Relaxed point defects in TiW7 (Im-3m)

Each is one defect in a periodic cell, named by the atoms that it adds and removes. Nearby atoms may have rearranged, and its site needn't be the most stable one. Unless it was free, the lattice is the bulk crystal's, which may come from another functional.

One interstitial Ga atom (GaTi8W56), relaxed in r2SCAN with the lattice free:
65
Lattice="6.3505 6.3505 -6.4046 6.3505 6.3505 6.4046 6.3505 -6.3505 6.4045" pbc="T T T"
Ti 9.51 3.202 -3.195
W 7.986 4.726 -1.693
W 4.777 1.592 -1.595
W 7.927 1.592 -1.595
W 11.069 1.643 -1.53
W 3.204 0.01 0.017
Ti 6.352 0.01 0.002
W 9.501 0.01 0.017
W 6.352 3.188 -0.027
W 9.529 3.184 0.003
W 12.703 3.212 0.017
W 9.524 6.36 -0.027
W 12.703 9.508 0.017
Ti 12.703 0.01 0.087
W 4.78 -1.577 1.603
W 7.924 -1.577 1.603
W 4.78 1.596 1.603
W 7.924 1.596 1.603
W 11.099 1.614 1.587
W 8.031 4.682 1.613
W 11.116 4.788 1.603
W 11.116 7.932 1.603
W 12.703 0.01 3.074
W 6.352 -3.16 3.226
Ti 9.545 -3.148 3.21
W 3.199 0.01 3.172
W 6.352 0.01 3.202
W 9.506 0.01 3.172
W 6.352 3.179 3.226
Ti 9.545 3.168 3.21
W 12.703 3.206 3.172
Ti 15.861 3.168 3.21
W 9.533 6.36 3.226
W 12.703 6.36 3.202
W 15.873 6.36 3.226
W 12.703 9.514 3.172
W 11.069 -1.624 4.711
W 11.069 1.643 4.711
W 14.337 1.643 4.711
W 4.77 -1.565 4.81
W 7.935 -1.565 4.81
W 4.77 1.585 4.81
W 7.935 1.585 4.81
W 11.128 4.778 4.81
W 14.278 4.778 4.81
W 7.986 -4.707 4.874
W 7.986 4.727 4.874
W 17.42 4.727 4.874
Ti 12.703 0.01 5.745
W 9.526 -3.167 6.408
Ti 6.352 0.01 6.407
W 9.531 0.01 6.378
W 9.526 3.186 6.408
W 12.703 3.181 6.378
W 15.88 3.186 6.408
Ga 12.703 0.01 7.893
W 7.957 -4.737 7.991
W 11.024 -1.669 8.017
W 7.939 -1.562 8.007
W 7.939 1.582 8.007
W 11.024 1.688 8.017
W 14.382 1.688 8.017
W 7.957 4.756 7.991
W 17.449 4.756 7.991
W 12.703 0.01 10.155
